Relaxed structures from a DFT study of SiHCl3 adsorbed on Si-terminated tetragonal MoSi2(112)

They can include metastable forms and reference structures, such as a clean host or a free molecule. Learned potentials proposed many of the starting structures, and made any amorphous part.

A slab (Cl3HMo24Si61), relaxed in rev-vdW-DF2 with the first 48 atoms held:
89
Lattice="12.8556 0 0 -3.222 9.6417 0 0 0 27.5" pbc="T T F"
Si 3.178 3.18 6
Si 9.606 3.18 6
Si -0.039 6.394 6
Si 6.389 6.394 6
Si 3.172 9.608 6
Si 9.6 9.608 6
Si 5.609 2.397 6.673
Si 12.036 2.397 6.673
Si 2.392 5.611 6.673
Si 8.82 5.611 6.673
Si -0.825 8.825 6.673
Si 5.603 8.825 6.673
Mo 1.581 1.583 7.321
Mo 8.009 1.583 7.321
Mo 4.793 4.797 7.321
Mo 11.22 4.797 7.321
Mo 1.576 8.011 7.321
Mo 8.004 8.011 7.321
Si 3.982 0.769 7.968
Si 10.41 0.769 7.968
Si 0.765 3.983 7.968
Si 7.193 3.983 7.968
Si 3.977 7.197 7.968
Si 10.404 7.197 7.968
Si 3.196 3.199 8.641
Si 9.624 3.199 8.641
Si -0.02 6.413 8.641
Si 6.407 6.413 8.641
Si 3.191 9.627 8.641
Si 9.619 9.627 8.641
Mo 5.597 2.385 9.289
Mo 12.024 2.385 9.289
Mo 2.38 5.599 9.289
Mo 8.808 5.599 9.289
Mo -0.836 8.813 9.289
Mo 5.591 8.813 9.289
Si 1.57 1.571 9.937
Si 7.997 1.571 9.937
Si 4.781 4.785 9.937
Si 11.209 4.785 9.937
Si 1.564 7.999 9.937
Si 7.992 7.999 9.937
Si 4 0.787 10.609
Si 10.428 0.787 10.609
Si 0.784 4.001 10.609
Si 7.212 4.001 10.609
Si 3.995 7.215 10.609
Si 10.423 7.215 10.609
Mo 3.188 3.19 11.261
Mo 9.616 3.189 11.262
Mo -0.027 6.404 11.264
Mo 6.4 6.403 11.262
Mo 3.184 9.617 11.263
Mo 9.611 9.618 11.263
Si 5.61 2.405 11.848
Si -0.828 8.835 11.843
Si 12.038 2.402 11.852
Si 2.393 5.616 11.853
Si 8.819 5.617 11.851
Si 5.603 8.831 11.851
Si 1.59 1.573 12.735
Si 8.019 1.571 12.731
Si 4.803 4.788 12.73
Si 11.229 4.785 12.728
Si 1.589 7.998 12.725
Si 8.014 8 12.732
Mo 4.025 0.808 13.161
Mo 10.451 0.808 13.167
Mo 0.808 4.022 13.166
Mo 7.236 4.022 13.169
Mo -2.41 7.235 13.165
Mo 4.018 7.235 13.169
Si 3.226 3.157 13.853
Si 9.647 3.155 13.86
Si 0.002 6.36 13.864
Si 6.432 6.368 13.86
Si 3.213 9.579 13.863
Si 9.645 9.584 13.864
Si -0.633 2.322 14.332
Si 5.815 2.305 14.323
Si 2.591 5.525 14.336
Si 9.025 5.527 14.329
Si -0.603 8.723 14.306
Si 5.809 8.737 14.33
H 1.894 1.896 16.002
Si 2.191 1.526 17.401
Cl -1.589 9.219 17.728
Cl 4.197 1.724 17.765
Cl 1.145 2.747 18.663

A slab (Cl3HMo24Si61), relaxed in rev-vdW-DF2 with the first 48 atoms held:
89
Lattice="12.8556 0 0 -3.222 9.6417 0 0 0 27.5" pbc="T T F"
Si 3.178 3.18 6
Si 9.606 3.18 6
Si -0.039 6.394 6
Si 6.389 6.394 6
Si 3.172 9.608 6
Si 9.6 9.608 6
Si 5.609 2.397 6.673
Si 12.036 2.397 6.673
Si 2.392 5.611 6.673
Si 8.82 5.611 6.673
Si -0.825 8.825 6.673
Si 5.603 8.825 6.673
Mo 1.581 1.583 7.321
Mo 8.009 1.583 7.321
Mo 4.793 4.797 7.321
Mo 11.22 4.797 7.321
Mo 1.576 8.011 7.321
Mo 8.004 8.011 7.321
Si 3.982 0.769 7.968
Si 10.41 0.769 7.968
Si 0.765 3.983 7.968
Si 7.193 3.983 7.968
Si 3.977 7.197 7.968
Si 10.404 7.197 7.968
Si 3.196 3.199 8.641
Si 9.624 3.199 8.641
Si -0.02 6.413 8.641
Si 6.407 6.413 8.641
Si 3.191 9.627 8.641
Si 9.619 9.627 8.641
Mo 5.597 2.385 9.289
Mo 12.024 2.385 9.289
Mo 2.38 5.599 9.289
Mo 8.808 5.599 9.289
Mo -0.836 8.813 9.289
Mo 5.591 8.813 9.289
Si 1.57 1.571 9.937
Si 7.997 1.571 9.937
Si 4.781 4.785 9.937
Si 11.209 4.785 9.937
Si 1.564 7.999 9.937
Si 7.992 7.999 9.937
Si 4 0.787 10.609
Si 10.428 0.787 10.609
Si 0.784 4.001 10.609
Si 7.212 4.001 10.609
Si 3.995 7.215 10.609
Si 10.423 7.215 10.609
Mo 3.19 3.189 11.265
Mo 9.616 3.189 11.262
Mo -0.029 6.404 11.264
Mo 6.4 6.403 11.262
Mo 3.183 9.618 11.261
Mo 9.611 9.617 11.262
Si 2.389 5.62 11.839
Si 5.61 2.402 11.854
Si 12.035 2.403 11.852
Si 8.82 5.617 11.852
Si -0.825 8.831 11.851
Si 5.605 8.832 11.85
Si 1.59 1.57 12.728
Si 8.02 1.573 12.729
Si 4.807 4.785 12.726
Si 11.23 4.785 12.731
Si 1.586 8 12.735
Si 8.014 7.999 12.732
Mo 4.025 0.808 13.169
Mo 10.452 0.808 13.168
Mo 0.806 4.021 13.163
Mo 7.235 4.022 13.169
Mo -2.409 7.236 13.168
Mo 4.02 7.237 13.158
Si 3.217 3.146 13.866
Si 9.65 3.153 13.859
Si 0.006 6.364 13.865
Si 6.431 6.369 13.86
Si 3.219 9.581 13.857
Si 9.643 9.581 13.859
Si -0.608 2.307 14.33
Si 5.816 2.307 14.335
Si 2.611 5.513 14.296
Si 9.027 5.521 14.332
Si -0.617 8.733 14.329
Si 5.802 8.739 14.329
Cl 2.084 8.448 17.206
Cl 4.896 6.655 17.575
Cl 1.915 5.144 17.657
Si 2.943 6.849 18.149
H 2.878 7.045 19.61

A slab (Cl3HMo24Si61), relaxed in rev-vdW-DF2 with the first 48 atoms held:
89
Lattice="12.8556 0 0 -3.222 9.6417 0 0 0 27.5" pbc="T T F"
Si 3.178 3.18 6
Si 9.606 3.18 6
Si -0.039 6.394 6
Si 6.389 6.394 6
Si 3.172 9.608 6
Si 9.6 9.608 6
Si 5.609 2.397 6.673
Si 12.036 2.397 6.673
Si 2.392 5.611 6.673
Si 8.82 5.611 6.673
Si -0.825 8.825 6.673
Si 5.603 8.825 6.673
Mo 1.581 1.583 7.321
Mo 8.009 1.583 7.321
Mo 4.793 4.797 7.321
Mo 11.22 4.797 7.321
Mo 1.576 8.011 7.321
Mo 8.004 8.011 7.321
Si 3.982 0.769 7.968
Si 10.41 0.769 7.968
Si 0.765 3.983 7.968
Si 7.193 3.983 7.968
Si 3.977 7.197 7.968
Si 10.404 7.197 7.968
Si 3.196 3.199 8.641
Si 9.624 3.199 8.641
Si -0.02 6.413 8.641
Si 6.407 6.413 8.641
Si 3.191 9.627 8.641
Si 9.619 9.627 8.641
Mo 5.597 2.385 9.289
Mo 12.024 2.385 9.289
Mo 2.38 5.599 9.289
Mo 8.808 5.599 9.289
Mo -0.836 8.813 9.289
Mo 5.591 8.813 9.289
Si 1.57 1.571 9.937
Si 7.997 1.571 9.937
Si 4.781 4.785 9.937
Si 11.209 4.785 9.937
Si 1.564 7.999 9.937
Si 7.992 7.999 9.937
Si 4 0.787 10.609
Si 10.428 0.787 10.609
Si 0.784 4.001 10.609
Si 7.212 4.001 10.609
Si 3.995 7.215 10.609
Si 10.423 7.215 10.609
Mo 3.188 3.189 11.259
Mo 9.616 3.19 11.262
Mo -0.028 6.404 11.263
Mo 6.4 6.404 11.262
Mo 3.184 9.616 11.262
Mo 9.611 9.617 11.263
Si 5.61 2.404 11.848
Si 12.039 2.401 11.848
Si -0.827 8.834 11.844
Si 2.393 5.616 11.852
Si 8.819 5.618 11.851
Si 5.603 8.831 11.851
Si 1.59 1.573 12.735
Si 8.018 1.57 12.732
Si 4.803 4.787 12.731
Si 11.228 4.786 12.727
Si 1.589 7.998 12.726
Si 8.014 8.001 12.734
Mo 4.027 0.809 13.163
Mo 10.451 0.808 13.166
Mo 0.808 4.022 13.166
Mo 7.235 4.022 13.169
Mo -2.409 7.235 13.167
Mo 4.018 7.235 13.168
Si 3.226 3.156 13.849
Si 9.645 3.157 13.86
Si 0.003 6.359 13.863
Si 6.432 6.369 13.86
Si 3.215 9.58 13.861
Si 9.646 9.588 13.864
Si -0.645 2.33 14.325
Si 5.813 2.306 14.326
Si 2.597 5.521 14.335
Si 9.021 5.53 14.33
Si -0.599 8.72 14.309
Si 5.807 8.739 14.33
H 1.794 1.72 15.935
Si 2.11 1.729 17.376
Cl 3.784 2.867 17.705
Cl -0.768 9.453 18.011
Cl 0.534 2.52 18.413

A slab (Cl3HMo24Si61), relaxed in rev-vdW-DF2 with the first 48 atoms held:
89
Lattice="12.8556 0 0 -3.222 9.6417 0 0 0 27.5" pbc="T T F"
Si 3.178 3.18 6
Si 9.606 3.18 6
Si -0.039 6.394 6
Si 6.389 6.394 6
Si 3.172 9.608 6
Si 9.6 9.608 6
Si 5.609 2.397 6.673
Si 12.036 2.397 6.673
Si 2.392 5.611 6.673
Si 8.82 5.611 6.673
Si -0.825 8.825 6.673
Si 5.603 8.825 6.673
Mo 1.581 1.583 7.321
Mo 8.009 1.583 7.321
Mo 4.793 4.797 7.321
Mo 11.22 4.797 7.321
Mo 1.576 8.011 7.321
Mo 8.004 8.011 7.321
Si 3.982 0.769 7.968
Si 10.41 0.769 7.968
Si 0.765 3.983 7.968
Si 7.193 3.983 7.968
Si 3.977 7.197 7.968
Si 10.404 7.197 7.968
Si 3.196 3.199 8.641
Si 9.624 3.199 8.641
Si -0.02 6.413 8.641
Si 6.407 6.413 8.641
Si 3.191 9.627 8.641
Si 9.619 9.627 8.641
Mo 5.597 2.385 9.289
Mo 12.024 2.385 9.289
Mo 2.38 5.599 9.289
Mo 8.808 5.599 9.289
Mo -0.836 8.813 9.289
Mo 5.591 8.813 9.289
Si 1.57 1.571 9.937
Si 7.997 1.571 9.937
Si 4.781 4.785 9.937
Si 11.209 4.785 9.937
Si 1.564 7.999 9.937
Si 7.992 7.999 9.937
Si 4 0.787 10.609
Si 10.428 0.787 10.609
Si 0.784 4.001 10.609
Si 7.212 4.001 10.609
Si 3.995 7.215 10.609
Si 10.423 7.215 10.609
Mo 3.188 3.19 11.261
Mo 9.617 3.189 11.263
Mo -0.028 6.404 11.263
Mo 6.401 6.403 11.263
Mo 3.183 9.617 11.259
Mo 9.611 9.617 11.262
Si 5.601 8.834 11.844
Si 5.609 2.403 11.851
Si 12.037 2.404 11.851
Si 2.392 5.618 11.851
Si 8.821 5.616 11.852
Si -0.824 8.831 11.852
Si 1.591 1.572 12.731
Si 8.018 1.571 12.735
Si 4.801 4.784 12.729
Si 11.231 4.786 12.732
Si 1.585 8.001 12.735
Si 8.017 7.998 12.725
Mo 4.024 0.809 13.164
Mo 10.454 0.809 13.166
Mo 0.808 4.023 13.168
Mo 7.236 4.021 13.169
Mo -2.409 7.236 13.168
Mo 4.02 7.236 13.161
Si 3.22 3.155 13.86
Si 9.649 3.153 13.861
Si 0.005 6.371 13.861
Si 6.429 6.36 13.86
Si 3.217 9.58 13.853
Si 9.643 9.583 13.859
Si -0.617 2.311 14.33
Si 5.811 2.305 14.329
Si 2.6 5.526 14.33
Si 9.027 5.521 14.332
Si -0.629 8.746 14.331
Si 5.826 8.723 14.309
Cl 2.004 8.501 17.212
Cl 7.775 1.006 17.422
Cl 5.115 7.363 17.674
Si 3.803 8.872 18.111
H 3.62 8.951 19.573

A slab (Cl3HMo24Si61), relaxed in rev-vdW-DF2 with the first 48 atoms held:
89
Lattice="12.8556 0 0 -3.222 9.6417 0 0 0 27.5" pbc="T T F"
Si 3.178 3.18 6
Si 9.606 3.18 6
Si -0.039 6.394 6
Si 6.389 6.394 6
Si 3.172 9.608 6
Si 9.6 9.608 6
Si 5.609 2.397 6.673
Si 12.036 2.397 6.673
Si 2.392 5.611 6.673
Si 8.82 5.611 6.673
Si -0.825 8.825 6.673
Si 5.603 8.825 6.673
Mo 1.581 1.583 7.321
Mo 8.009 1.583 7.321
Mo 4.793 4.797 7.321
Mo 11.22 4.797 7.321
Mo 1.576 8.011 7.321
Mo 8.004 8.011 7.321
Si 3.982 0.769 7.968
Si 10.41 0.769 7.968
Si 0.765 3.983 7.968
Si 7.193 3.983 7.968
Si 3.977 7.197 7.968
Si 10.404 7.197 7.968
Si 3.196 3.199 8.641
Si 9.624 3.199 8.641
Si -0.02 6.413 8.641
Si 6.407 6.413 8.641
Si 3.191 9.627 8.641
Si 9.619 9.627 8.641
Mo 5.597 2.385 9.289
Mo 12.024 2.385 9.289
Mo 2.38 5.599 9.289
Mo 8.808 5.599 9.289
Mo -0.836 8.813 9.289
Mo 5.591 8.813 9.289
Si 1.57 1.571 9.937
Si 7.997 1.571 9.937
Si 4.781 4.785 9.937
Si 11.209 4.785 9.937
Si 1.564 7.999 9.937
Si 7.992 7.999 9.937
Si 4 0.787 10.609
Si 10.428 0.787 10.609
Si 0.784 4.001 10.609
Si 7.212 4.001 10.609
Si 3.995 7.215 10.609
Si 10.423 7.215 10.609
Mo 3.188 3.19 11.262
Mo 9.616 3.189 11.262
Mo -0.028 6.404 11.263
Mo 6.401 6.403 11.261
Mo 3.184 9.618 11.261
Mo 9.611 9.617 11.262
Si 5.609 2.404 11.85
Si 12.036 2.404 11.851
Si 2.392 5.618 11.852
Si 8.82 5.617 11.851
Si -0.823 8.829 11.851
Si 5.605 8.83 11.851
Si 1.589 1.573 12.729
Si 8.021 1.575 12.728
Si 4.801 4.787 12.732
Si 11.23 4.787 12.733
Si 1.585 8.002 12.733
Si 8.013 7.999 12.733
Mo 4.023 0.809 13.162
Mo 10.451 0.808 13.168
Mo 0.806 4.022 13.166
Mo 7.235 4.021 13.168
Mo -2.41 7.235 13.167
Mo 4.02 7.235 13.16
Si 3.217 3.155 13.861
Si 9.648 3.156 13.86
Si 0.005 6.377 13.863
Si 6.43 6.369 13.86
Si 3.219 9.588 13.851
Si 9.64 9.586 13.859
Si -0.625 2.32 14.33
Si 5.796 2.318 14.328
Si 2.589 5.529 14.331
Si 9.02 5.527 14.33
Si 5.796 8.741 14.332
Si -0.651 8.762 14.331
H 1.891 8.249 15.92
Si 2.072 8.43 17.375
Cl 5.222 0.786 17.829
Cl 3.892 7.678 17.938
Cl 0.578 7.443 18.365
